Relaxed structures: P4/nmm LaOBr(001) on P-43m Cu3NbSe4(100)

4 cells of LaOBr(001) on 2 of Cu3NbSe4(100), with [010] along [011]; the film is strained by −4.0% and −4.0% in the plane and +6.8% along its normal. The learned potential PET-MAD placed the film on the substrate, for up to three pairs of terminations. DFT then relaxed up to 6 Å on each side of the interface, with the rest of the substrate held and the rest of the film rigid, and the same atoms of each slab alone.

The interface (24 Br, 24 Cu, 24 La, 8 Nb, 24 O and 32 Se atoms), relaxed in r2SCAN+rVV10:
136
Lattice="5.6223 5.6223 0 -5.6223 5.6223 0 0 0 60.48" pbc="T T F"
Cu 2.804 2.813 7.746
Se 1.373 1.376 8.881
Se -1.383 4.239 8.86
Se 1.382 7.003 8.857
Se -1.377 9.865 8.88
Nb 2.81 8.432 10.191
Nb 2.809 2.81 10.33
Cu -0.012 2.856 10.283
Cu -2.77 5.608 10.28
Cu 2.76 5.633 10.282
Cu 0.01 8.381 10.282
Se 1.393 4.223 11.718
Se -1.401 7.014 11.716
Se 4.21 7.029 11.652
Se 1.406 9.831 11.652
Cu -2.811 2.811 13.074
Cu 2.811 2.811 13.074
Se 1.397 1.397 14.471
Se -1.397 4.226 14.471
Se 4.226 4.226 14.471
Se 1.397 7.019 14.471
Nb -2.811 2.811 15.886
Cu 0 2.811 15.886
Nb 2.811 2.811 15.886
Cu -2.811 5.622 15.886
Cu 2.811 5.622 15.886
Cu 0 8.433 15.886
Se -1.397 1.397 17.3
Se -4.226 4.226 17.3
Se 1.397 4.226 17.3
Se -1.397 7.019 17.3
Cu -2.811 2.811 18.697
Cu 2.811 2.811 18.697
Se 1.397 1.397 20.093
Se -1.397 4.226 20.093
Se 4.226 4.226 20.093
Se 1.397 7.019 20.093
Nb -2.811 2.811 21.508
Cu 0 2.811 21.508
Nb 2.811 2.811 21.508
Cu -2.811 5.622 21.508
Cu 2.811 5.622 21.508
Cu 0 8.433 21.508
Se -1.397 1.397 22.922
Se -4.226 4.226 22.922
Se 1.397 4.226 22.922
Se -1.397 7.019 22.922
Cu -2.808 2.814 24.278
Cu 2.814 2.814 24.337
Se -1.381 4.238 25.642
Se 1.39 7.012 25.645
Se -4.209 7.033 25.732
Se -1.404 9.839 25.731
Nb -2.806 2.815 27.023
Cu 0.013 2.875 27.092
Cu -2.744 5.634 27.092
Cu 2.755 5.617 27.092
Cu -0.004 8.377 27.093
Nb -2.806 8.437 27.19
Se -1.382 1.391 28.448
Se -4.23 4.24 28.448
Se 1.382 4.248 28.526
Se -1.373 7.004 28.526
Cu -2.804 2.817 29.701
Br 1.391 1.394 31.147
Br 4.239 4.242 31.147
Br -1.394 4.231 31.156
Br 1.403 7.027 31.155
La 1.431 4.202 32.741
La -1.424 7.058 32.74
La -1.385 1.396 32.764
La -4.229 4.24 32.764
O -2.807 2.818 34.008
O 0.013 2.818 34.021
O 2.815 2.818 34.029
O -2.808 5.638 34.021
O 0.004 5.63 33.975
O 2.816 5.621 34.022
O -0.004 8.442 34.021
O 0.004 0.007 34.05
La 1.411 1.415 35.3
La -1.398 4.228 35.264
La 4.219 4.223 35.3
La 1.406 7.032 35.264
Br -1.402 1.413 36.879
Br -4.213 4.224 36.879
Br 1.409 4.224 36.879
Br -1.402 7.035 36.879
Br 1.409 1.413 39.106
Br -1.402 4.224 39.106
Br 4.22 4.224 39.106
Br 1.409 7.035 39.106
La -1.403 1.414 40.683
La -4.214 4.225 40.683
La 1.408 4.225 40.683
La -1.403 7.036 40.683
O 0.003 0.008 41.947
O -2.808 2.819 41.947
O 0.002 2.82 41.945
O 2.814 2.819 41.947
O -2.809 5.631 41.945
O 0.003 5.63 41.947
O 2.813 5.631 41.945
O 0.002 8.442 41.945
La 1.409 1.415 43.209
La -1.402 4.226 43.209
La 4.22 4.226 43.209
La 1.409 7.037 43.209
Br -1.402 1.413 44.785
Br -4.213 4.224 44.785
Br 1.409 4.224 44.785
Br -1.402 7.035 44.785
Br 1.409 1.413 47.013
Br -1.402 4.224 47.013
Br 4.22 4.224 47.013
Br 1.409 7.035 47.013
La -1.401 1.416 48.59
La -4.213 4.227 48.59
La 1.41 4.227 48.59
La -1.401 7.038 48.59
O 0.008 0.009 49.861
O -2.803 2.82 49.861
O 0.007 2.821 49.859
O 2.819 2.82 49.861
O -2.805 5.632 49.859
O 0.008 5.631 49.861
O 2.818 5.632 49.859
O 0.007 8.443 49.859
La 1.411 1.415 51.127
La -1.4 4.226 51.127
La 4.222 4.226 51.127
La 1.411 7.037 51.127
Br -1.4 1.414 52.781
Br -4.211 4.225 52.781
Br 1.411 4.225 52.781
Br -1.4 7.036 52.781

The strained slab of P4/nmm LaOBr(001) alone (24 Br, 24 La and 24 O atoms), relaxed in r2SCAN+rVV10:
72
Lattice="5.6223 5.6223 0 -5.6223 5.6223 0 0 0 35.84" pbc="T T F"
Br 1.41 1.413 7.077
Br -1.402 4.224 7.077
Br 4.221 4.224 7.077
Br 1.41 7.035 7.077
La -1.401 1.414 8.731
La -4.213 4.225 8.73
La 1.409 4.225 8.731
La -1.402 7.036 8.731
O 0.004 0.007 9.997
O -2.807 2.819 9.997
O 0.005 2.818 9.996
O 2.815 2.818 9.997
O -2.807 5.629 9.997
O 0.004 5.63 9.996
O 2.816 5.63 9.997
O 0.005 8.441 9.996
La 1.409 1.413 11.262
La -1.402 4.224 11.261
La 4.22 4.224 11.262
La 1.409 7.036 11.261
Br -1.402 1.412 12.854
Br -4.213 4.223 12.854
Br 1.409 4.223 12.854
Br -1.402 7.034 12.854
Br 1.409 1.413 15.081
Br -1.402 4.224 15.081
Br 4.22 4.224 15.081
Br 1.409 7.035 15.081
La -1.403 1.413 16.658
La -4.214 4.224 16.658
La 1.408 4.224 16.658
La -1.403 7.035 16.658
O 0.003 0.007 17.922
O -2.808 2.818 17.922
O 0.002 2.819 17.92
O 2.814 2.818 17.922
O -2.81 5.63 17.92
O 0.003 5.629 17.922
O 2.813 5.63 17.92
O 0.002 8.441 17.92
La 1.409 1.414 19.184
La -1.403 4.225 19.184
La 4.22 4.225 19.184
La 1.409 7.037 19.184
Br -1.402 1.412 20.76
Br -4.213 4.223 20.76
Br 1.409 4.223 20.76
Br -1.402 7.034 20.76
Br 1.409 1.413 22.988
Br -1.402 4.224 22.988
Br 4.22 4.224 22.988
Br 1.409 7.035 22.988
La -1.402 1.415 24.565
La -4.213 4.227 24.565
La 1.409 4.227 24.565
La -1.402 7.038 24.565
O 0.008 0.008 25.836
O -2.803 2.819 25.836
O 0.006 2.82 25.834
O 2.819 2.819 25.836
O -2.805 5.631 25.834
O 0.008 5.63 25.836
O 2.817 5.631 25.834
O 0.006 8.442 25.834
La 1.411 1.414 27.102
La -1.4 4.226 27.102
La 4.222 4.226 27.102
La 1.411 7.037 27.102
Br -1.4 1.413 28.756
Br -4.211 4.224 28.756
Br 1.411 4.224 28.756
Br -1.4 7.036 28.756
